Relaxed surfaces of ScAsS (P4/nmm)

Miller indices refer to the conventional cell with roughly a = 3.7 Å, c = 8.1 Å. A slab's termination, or an adsorbate's site, needn't be the most stable one. Unless it was free, the lattice is the bulk crystal's, which may come from another functional.

A (001) slab (2 As, 2 S and 2 Sc atoms), relaxed in RPBE:
6
Lattice="3.7235 0 0 0 3.7235 0 0 0 21.039" pbc="T T F"
S 2.793 2.793 7.374
Sc 0.931 0.931 8.173
As 2.793 0.931 10.52
As 0.931 2.793 10.52
Sc 2.793 2.793 12.866
S 0.931 0.931 13.665

A (001) slab with N added as an adsorbate (4 As, 1 N, 4 S and 4 Sc atoms), relaxed in RPBE with the first 8 atoms held:
13
Lattice="3.7235 3.7235 0 -3.7235 3.7235 0 0 0 21.039" pbc="T T F"
S -0.931 2.793 6.124
S 2.793 2.793 6.124
Sc 0.931 0.931 6.923
Sc 0.931 4.654 6.923
As -0.931 0.931 9.27
As -2.793 2.793 9.27
As 0.931 2.793 9.27
As -0.931 4.654 9.27
Sc -0.835 2.606 11.663
Sc 2.892 2.981 11.662
N 0.291 0.93 12.301
S 1.003 4.655 12.465
S -1.901 4.66 12.939

A (001) slab (4 As, 4 S and 4 Sc atoms), relaxed in RPBE with the first 8 atoms held:
12
Lattice="3.7235 3.7235 0 -3.7235 3.7235 0 0 0 21.039" pbc="T T F"
S -0.931 2.793 6.124
S 2.793 2.793 6.124
Sc 0.931 0.931 6.923
Sc 0.931 4.654 6.923
As -0.931 0.931 9.27
As -2.793 2.793 9.27
As 0.931 2.793 9.27
As -0.931 4.654 9.27
Sc -0.933 2.795 11.611
Sc 2.792 2.792 11.612
S 0.931 0.931 12.41
S 0.931 4.656 12.409

A (001) slab with H added as an adsorbate (4 As, 1 H, 4 S and 4 Sc atoms), relaxed in RPBE with the first 8 atoms held:
13
Lattice="3.7235 3.7235 0 -3.7235 3.7235 0 0 0 21.039" pbc="T T F"
S -0.931 2.793 6.124
S 2.793 2.793 6.124
Sc 0.931 0.931 6.923
Sc 0.931 4.654 6.923
As -0.931 0.931 9.27
As -2.793 2.793 9.27
As 0.931 2.793 9.27
As -0.931 4.654 9.27
Sc -0.929 2.795 11.434
Sc -0.931 6.513 11.434
S 0.927 0.928 12.368
S 0.926 4.65 12.425
H 0.931 0.931 13.725

A (001) slab with C added as an adsorbate (4 As, 1 C, 4 S and 4 Sc atoms), relaxed in RPBE with the first 8 atoms held:
13
Lattice="3.7235 3.7235 0 -3.7235 3.7235 0 0 0 21.039" pbc="T T F"
S -0.931 2.793 6.124
S 2.793 2.793 6.124
Sc 0.931 0.931 6.923
Sc 0.931 4.654 6.923
As -0.931 0.931 9.27
As -2.793 2.793 9.27
As 0.931 2.793 9.27
As -0.931 4.654 9.27
Sc -1.04 2.788 11.609
Sc -0.821 6.511 11.608
C 0.931 5.143 12.185
S -2.794 4.536 12.466
S 0.93 3.777 13.154

A (001) slab (8 As, 8 S and 8 Sc atoms), relaxed in r2SCAN:
24
Lattice="3.6777 0 0 0 7.3554 0 0 0 31.0367" pbc="T T F"
As 0.919 4.046 7.268
As 2.758 2.514 7.648
Sc 2.758 4.462 9.739
S 0.919 6.494 9.905
Sc 2.758 0.946 10.052
S 0.919 2.731 10.56
S 2.758 4.665 12.441
S 2.758 0.861 12.576
Sc 0.919 2.775 13.227
Sc 0.919 6.418 13.297
As 0.919 0.919 15.539
As 2.758 2.759 15.498
As 0.919 4.596 15.5
As 2.758 6.438 15.537
Sc 2.758 4.615 17.74
Sc 2.758 0.903 17.81
S 0.919 2.817 18.46
S 0.919 6.368 18.595
S 2.758 0.947 20.476
Sc 0.919 2.732 20.985
S 2.758 4.54 21.132
Sc 0.919 6.571 21.298
As 0.919 1.163 23.389
As 2.758 6.987 23.768

A (001) slab with As2 beyond the crystal's formula (4 As, 2 S and 2 Sc atoms), relaxed in r2SCAN:
8
Lattice="3.6777 0 0 0 3.6777 0 0 0 22.9683" pbc="T T F"
As 2.758 0.919 7.359
As 0.919 2.758 7.359
Sc 2.758 2.758 9.83
S 0.919 0.919 10.476
S 2.758 2.758 12.492
Sc 0.919 0.919 13.139
As 2.758 0.919 15.609
As 0.919 2.758 15.609

A (112) slab (20 As, 20 S and 20 Sc atoms), relaxed in r2SCAN:
60
Lattice="9.5994 0 0 0 10.4021 0 0 0 25.8288" pbc="T T F"
As 8.287 1.362 7.487
As 8.293 3.757 7.464
S 0.9 7.785 7.766
S 1.892 2.596 7.899
Sc 1.21 0.039 8.058
Sc 1.208 5.148 8.076
S 3.464 5.307 9.075
S 3.475 10.289 9.06
As 6.648 3.983 9.279
As 6.73 1.245 9.449
Sc 3.973 2.592 9.479
As 6.752 9.185 9.541
As 6.768 6.403 9.554
Sc 4.108 7.792 9.643
Sc 9.351 2.584 9.824
Sc 9.321 7.788 10.022
S 0.316 5.202 10.313
S 0.334 10.377 10.297
S 2.106 2.597 11.247
S 2.126 7.798 11.267
Sc 2.692 5.213 11.627
Sc 2.705 10.394 11.623
As 5.454 6.514 11.729
As 5.467 9.062 11.694
As 5.365 1.355 11.796
As 5.365 3.82 11.839
Sc 7.968 0.046 12.016
Sc 7.975 5.171 12.064
S 8.595 2.607 12.371
S 8.595 7.797 12.446
S 0.741 0.005 13.383
S 0.741 5.194 13.458
Sc 1.361 2.631 13.764
Sc 1.368 7.755 13.813
As 3.971 3.982 13.99
As 3.971 6.446 14.033
As 3.882 1.288 14.1
As 3.869 9.142 14.134
Sc 6.643 2.589 14.202
Sc 6.631 7.81 14.206
S 7.21 0.004 14.562
S 7.229 5.205 14.582
S 9.02 2.6 15.516
S 9.002 7.827 15.531
Sc 0.015 0.013 15.807
Sc 9.585 5.218 16.004
Sc 5.227 0.01 16.185
As 2.568 1.398 16.274
Sc 5.363 5.209 16.349
As 2.584 9.019 16.287
As 2.606 6.556 16.38
As 2.688 3.818 16.55
S 5.872 2.495 16.754
S 5.861 7.915 16.768
Sc 8.128 2.654 17.753
Sc 8.125 7.762 17.77
S 7.444 5.206 17.93
S 8.436 0.016 18.062
As 1.049 6.44 18.342
As 1.043 4.044 18.365

A (212) slab (14 As, 14 S and 14 Sc atoms), relaxed in r2SCAN:
42
Lattice="8.2236 0 0 1.6447 8.7131 0 0 0 25.5541" pbc="T T F"
S 8.736 7.326 7.505
As 7.669 2.384 7.743
Sc 2.727 8.178 8.321
As 1.773 2.337 8.357
Sc 8.819 4.993 8.652
S 5.302 7.927 8.912
S 2.923 5.787 9.097
As 4.542 2.78 9.269
Sc 6.089 0.083 9.441
As 6.865 2.921 10.02
Sc 5.255 5.54 10.178
S 7.782 6.382 10.528
S 1.991 8.573 10.601
As 1.286 3.211 10.755
Sc 2.905 0.743 10.946
As 3.655 3.455 11.456
Sc 2.061 6.065 11.597
S 5.343 0.428 11.984
S 4.505 7.008 12.087
Sc 7.777 1.418 12.476
As 6.235 3.924 12.459
As 8.567 4.148 13.095
Sc 7.026 6.654 13.078
S 2.074 1.064 13.467
S 9.46 7.644 13.57
Sc 4.518 2.007 13.957
As 2.924 4.617 14.098
Sc 3.674 7.329 14.608
As 5.293 4.861 14.799
S 7.021 1.69 15.026
S 6.232 8.212 14.953
Sc 1.324 2.532 15.376
As 7.937 5.151 15.534
Sc 8.713 7.989 16.113
As 2.037 5.292 16.285
S 3.656 2.285 16.457
S 1.277 0.145 16.642
Sc 5.984 3.079 16.902
As 4.806 5.735 17.198
Sc 5.496 8.607 17.233
As 7.134 5.688 17.811
S 6.067 0.746 18.049

A (213) slab (16 As, 16 S and 16 Sc atoms), relaxed in r2SCAN:
48
Lattice="8.2236 0 0 -1.6447 9.4575 0 0 0 26.4662" pbc="T T F"
S 5.512 9.058 7.518
As 1.963 3.083 7.981
Sc 1.2 0.304 8.288
As 4.278 3.596 8.404
S 3.718 0.141 8.812
Sc 5.563 6.829 8.991
As 6.981 4.168 9.23
Sc 6.039 1.155 9.305
S -0.341 7.533 9.339
As 1.111 4.534 9.757
S 0.347 1.14 10.394
Sc 1.995 7.482 10.407
Sc 2.874 2.149 10.544
As 3.737 5.008 10.46
S 4.516 8.407 10.68
As 6.101 5.291 11.282
S 5.321 1.954 11.66
Sc -1.234 8.258 11.741
Sc -0.419 2.998 12.002
S 1.236 9.267 12.055
As 0.475 5.793 12.228
As 2.845 6.176 12.819
S 2.077 2.779 13.009
Sc 3.706 9.081 13.126
Sc 4.517 3.79 13.34
S 7.792 0.635 13.457
As 5.379 6.695 13.648
As -0.475 7.078 14.238
S 6.988 3.605 14.411
Sc 2.064 0.416 14.464
Sc 1.234 4.614 14.726
S 4.548 1.46 14.806
As 2.122 7.58 15.185
S 3.708 4.464 15.787
Sc 6.995 1.265 15.922
As 4.487 7.863 16.006
S 1.298 2.274 16.072
Sc 6.229 5.39 16.059
As -1.111 8.337 16.709
S 0.341 5.338 17.127
Sc 3.829 2.259 17.161
As 1.243 8.704 17.236
Sc 2.661 6.043 17.475
S 6.15 3.272 17.654
As 3.945 9.275 18.062
Sc 0.445 3.11 18.178
As 7.906 0.331 18.486
S 2.712 3.813 18.948

A (321) slab (22 As, 22 S and 22 Sc atoms), relaxed in r2SCAN:
66
Lattice="9.5994 0 0 2.5544 11.2339 0 0 0 25.9455" pbc="T T F"
As 8.155 1.391 7.531
As 7.385 3.675 7.647
S 7.994 8.694 7.728
Sc 10.063 9.986 7.858
S 11.202 7.801 8.106
As 0.584 0.236 8.275
Sc 8.949 6.493 8.626
S 1.157 4.626 8.816
Sc 3.296 6.014 8.908
S 4.248 3.666 9.048
As 4.751 8.642 9.153
Sc 6.174 1.881 9.581
Sc 2.114 2.3 9.56
S 3.993 0.455 9.724
As 6.057 6.612 9.729
As 7.545 4.31 10.034
S 9.62 10.502 10.176
Sc 7.315 9.196 10.27
Sc 2.016 8.736 10.644
As 8.892 2.348 10.708
As 0.681 0.094 10.856
S 9.342 7.355 10.909
S 2.826 6.298 11.268
Sc 10.151 4.862 11.445
Sc 4.866 4.504 11.513
As 4.6 9.343 11.497
S 2.566 3.127 11.876
S 5.669 2.041 12.101
As 6.09 7.058 12.201
Sc 3.387 0.601 12.291
Sc 7.66 0.264 12.505
As 7.465 5.074 12.807
S 7.899 10.076 12.782
As 8.916 2.791 13.138
S 11.036 9.023 13.163
Sc 8.72 7.601 13.44
As 0.692 0.807 13.745
Sc 3.394 7.264 13.654
S 10.712 5.824 13.844
S 4.215 4.738 14.069
Sc 1.916 3.361 14.433
As 4.736 9.755 14.449
Sc 6.229 3.003 14.5
S 3.955 1.567 14.677
S 7.039 0.51 15.037
As 6.1 7.771 15.089
As 7.489 5.517 15.237
Sc 7.32 10.362 15.302
Sc 11.621 9.902 15.675
S 9.315 8.597 15.77
As 8.836 3.555 15.911
As 0.724 1.253 16.216
S 2.789 7.409 16.222
Sc 4.668 5.565 16.386
Sc 10.207 5.984 16.364
As 4.585 10.457 16.792
S 2.533 4.199 16.897
Sc 3.485 1.851 17.038
S 5.625 3.238 17.13
Sc 7.432 1.372 17.32
As 6.197 7.629 17.671
S 5.179 0.064 17.839
Sc 8.873 9.113 18.088
S 10.941 10.405 18.217
As 8.996 4.19 18.298
As 8.226 6.474 18.415

A (321) slab (32 As, 32 S and 32 Sc atoms), relaxed in r2SCAN:
96
Lattice="9.5994 0 0 2.5544 11.2339 0 0 0 31.0053" pbc="T T F"
As 8.117 1.384 7.53
As 7.354 3.663 7.635
S 7.977 8.699 7.744
Sc 10.041 9.986 7.87
S 11.185 7.796 8.106
As 0.561 0.242 8.259
Sc 8.94 6.499 8.637
S 1.142 4.622 8.838
Sc 3.285 6.004 8.9
S 4.224 3.647 9.079
As 4.734 8.628 9.115
Sc 6.15 1.871 9.603
Sc 2.1 2.282 9.598
As 6.038 6.595 9.655
S 3.978 0.452 9.787
As 7.524 4.303 10.021
S 9.597 10.502 10.194
Sc 7.297 9.195 10.296
Sc 2.004 8.735 10.626
As 8.875 2.349 10.689
As 0.661 0.085 10.841
S 9.335 7.357 10.925
S 2.815 6.29 11.264
Sc 4.843 4.495 11.545
Sc 10.146 4.872 11.47
As 4.597 9.338 11.474
S 2.559 3.127 11.921
S 5.651 2.04 12.146
As 6.088 7.059 12.114
Sc 3.401 0.603 12.4
Sc 7.627 0.26 12.539
As 7.46 5.085 12.749
S 7.903 10.081 12.845
As 8.897 2.797 13.112
S 11.026 9.02 13.153
Sc 8.736 7.632 13.492
Sc 3.441 7.26 13.6
As 0.675 0.817 13.666
S 10.737 5.849 13.896
S 4.236 4.764 14.137
As 4.73 9.8 14.301
Sc 6.223 2.98 14.533
Sc 1.956 3.369 14.476
S 3.951 1.582 14.847
As 6.083 7.802 14.862
S 7.052 0.502 15.115
As 7.497 5.528 15.189
Sc 11.587 9.955 15.548
Sc 7.348 10.348 15.457
As 8.884 3.541 15.817
S 9.329 8.567 15.891
As 0.698 1.267 16.143
S 2.83 7.487 16.158
Sc 4.826 5.699 16.529
Sc 10.158 6.088 16.472
As 4.606 10.502 16.704
S 2.545 4.304 16.868
S 5.644 3.22 17.109
As 6.106 8.252 17.339
Sc 3.34 1.809 17.405
Sc 7.645 1.437 17.513
S 5.355 0.048 17.853
As 7.484 6.271 17.894
S 11.032 10.221 18.16
As 8.921 3.984 18.257
Sc 8.754 8.808 18.466
Sc 3.381 8.466 18.605
As 0.694 2.01 18.891
S 10.729 7.028 18.859
S 4.222 5.942 19.084
Sc 6.235 4.197 19.535
Sc 1.938 4.574 19.461
As 4.739 10.964 19.531
S 3.966 2.779 19.741
S 7.046 1.712 20.08
As 6.121 8.984 20.164
As 7.506 6.72 20.316
Sc 4.777 0.334 20.379
Sc 11.638 11.107 20.709
S 9.338 9.801 20.811
As 8.857 4.766 20.984
S 2.803 8.617 21.219
As 0.743 2.474 21.35
Sc 4.681 6.787 21.407
Sc 10.231 7.197 21.402
As 2.047 0.44 21.891
S 2.557 5.422 21.926
Sc 3.496 3.065 22.105
S 5.639 4.447 22.167
Sc 7.44 2.57 22.369
As 6.22 8.827 22.746
S 5.196 1.273 22.9
Sc 8.894 10.317 23.135
S 8.404 0.37 23.261
As 9.027 5.406 23.37
As 8.264 7.685 23.475

A (215) slab (18 As, 18 S and 18 Sc atoms), relaxed in r2SCAN:
54
Lattice="8.2236 0 0 0 11.5207 0 0 0 26.1174" pbc="T T F"
S 7.175 0.655 7.538
Sc 1.2 1.484 8.14
S 3.601 2.307 8.237
As 6.931 5.343 8.153
As 1.013 5.937 8.518
Sc 6.102 2.632 8.917
As 3.747 6.698 9.242
As 6.082 7.255 9.403
Sc 7.25 10.322 9.5
S 1.399 11.161 9.631
S 0.372 2.923 9.86
Sc 2.827 4.038 10.025
As 0.498 7.839 10.082
S 6.095 0.83 10.686
As 2.833 8.372 10.764
Sc 3.651 11.364 10.784
S 5.315 4.036 10.935
Sc 7.769 5.2 10.952
As 5.381 9.116 11.498
Sc 0.417 1.017 11.8
S 2.874 2.048 11.837
Sc 4.498 6.318 12.044
S 2.018 5.24 12.092
As 7.757 9.649 12.138
As 2.069 10.341 12.832
Sc 5.348 2.158 12.959
S 7.815 3.197 12.974
S 6.988 6.415 13.143
Sc 1.231 7.454 13.158
As 4.51 10.791 13.286
S 4.561 4.372 14.025
As 7.045 11.484 13.979
Sc 2.081 3.294 14.074
S 3.705 7.564 14.28
Sc 6.162 8.594 14.317
As 1.198 0.496 14.619
Sc 7.034 4.412 15.166
S 1.264 5.576 15.182
Sc 2.928 9.768 15.333
As 3.746 1.239 15.354
S 0.484 8.782 15.432
As 6.081 1.773 16.035
Sc 3.752 5.574 16.093
S 6.207 6.689 16.258
S 5.18 9.972 16.487
Sc 7.553 10.811 16.617
As 0.497 2.357 16.715
As 2.832 2.914 16.875
Sc 0.476 6.98 17.2
As 5.566 3.675 17.6
S 2.978 7.304 17.88
As 7.872 4.269 17.964
Sc 5.379 8.128 17.977
S 7.627 8.957 18.58

A (110) slab (10 As, 10 S and 10 Sc atoms), relaxed in r2SCAN with the first 12 atoms held:
30
Lattice="5.2011 0 0 0 8.0683 0 0 0 26.6024" pbc="T T F"
As 1.3 0 11.351
As 3.901 0 11.351
Sc 0 2.36 12.651
S 2.601 3.035 12.651
S 0 5.033 12.651
Sc 2.601 5.708 12.651
As 1.3 0 13.951
As 3.901 0 13.951
Sc 2.601 2.36 15.252
S 0 3.035 15.252
S 2.601 5.033 15.252
Sc 0 5.708 15.252
S 2.601 2.98 7.433
S 0 5.088 7.433
Sc 0 2.531 7.81
Sc 2.601 5.537 7.81
As 1.3 0 8.658
As 3.901 0 8.658
Sc 2.601 2.259 10.116
Sc 0 5.809 10.116
S 0 3.066 10.155
S 2.601 5.003 10.155
As 1.3 0 16.704
As 3.901 0 16.704
Sc 0 2.452 17.696
Sc 2.601 5.616 17.696
S 2.601 3.058 17.842
S 0 5.01 17.842
As 1.3 0 19.161
As 3.901 0 19.161

A (113) slab (12 As, 12 S and 12 Sc atoms), relaxed in r2SCAN:
36
Lattice="5.2011 0 0 2.6005 11.2233 0 0 0 26.5972" pbc="T T F"
S 5.201 2.447 7.541
Sc 2.601 3.092 8.151
As 4.012 5.754 8.542
As 6.39 5.754 8.542
S 2.601 0.877 9.285
Sc 2.601 8.098 9.586
Sc 5.201 1.507 9.801
S 5.201 8.726 9.753
As 1.373 4.051 10.459
As 3.828 4.051 10.459
S 2.601 10.322 11.009
Sc 5.201 6.526 11.215
Sc 5.201 10.744 11.496
S 2.601 6.99 11.751
As 1.201 2.245 12.415
As 4 2.245 12.415
S 5.201 8.516 13.015
Sc 2.601 4.71 13.164
Sc 2.601 9.076 13.434
S 5.201 5.269 13.582
As 1.4 0.317 14.182
As 3.801 0.317 14.182
S 2.601 6.795 14.846
Sc 5.201 3.041 15.101
Sc 5.201 7.259 15.383
S 2.601 3.464 15.588
As 3.828 9.735 16.138
As 6.574 9.735 16.138
Sc 2.601 1.055 16.796
S 5.201 5.06 16.844
Sc 2.601 5.687 17.011
S 5.201 1.685 17.313
As 4.012 8.032 18.056
As 6.39 8.032 18.056
Sc 2.601 10.694 18.446
S 2.601 0.115 19.057
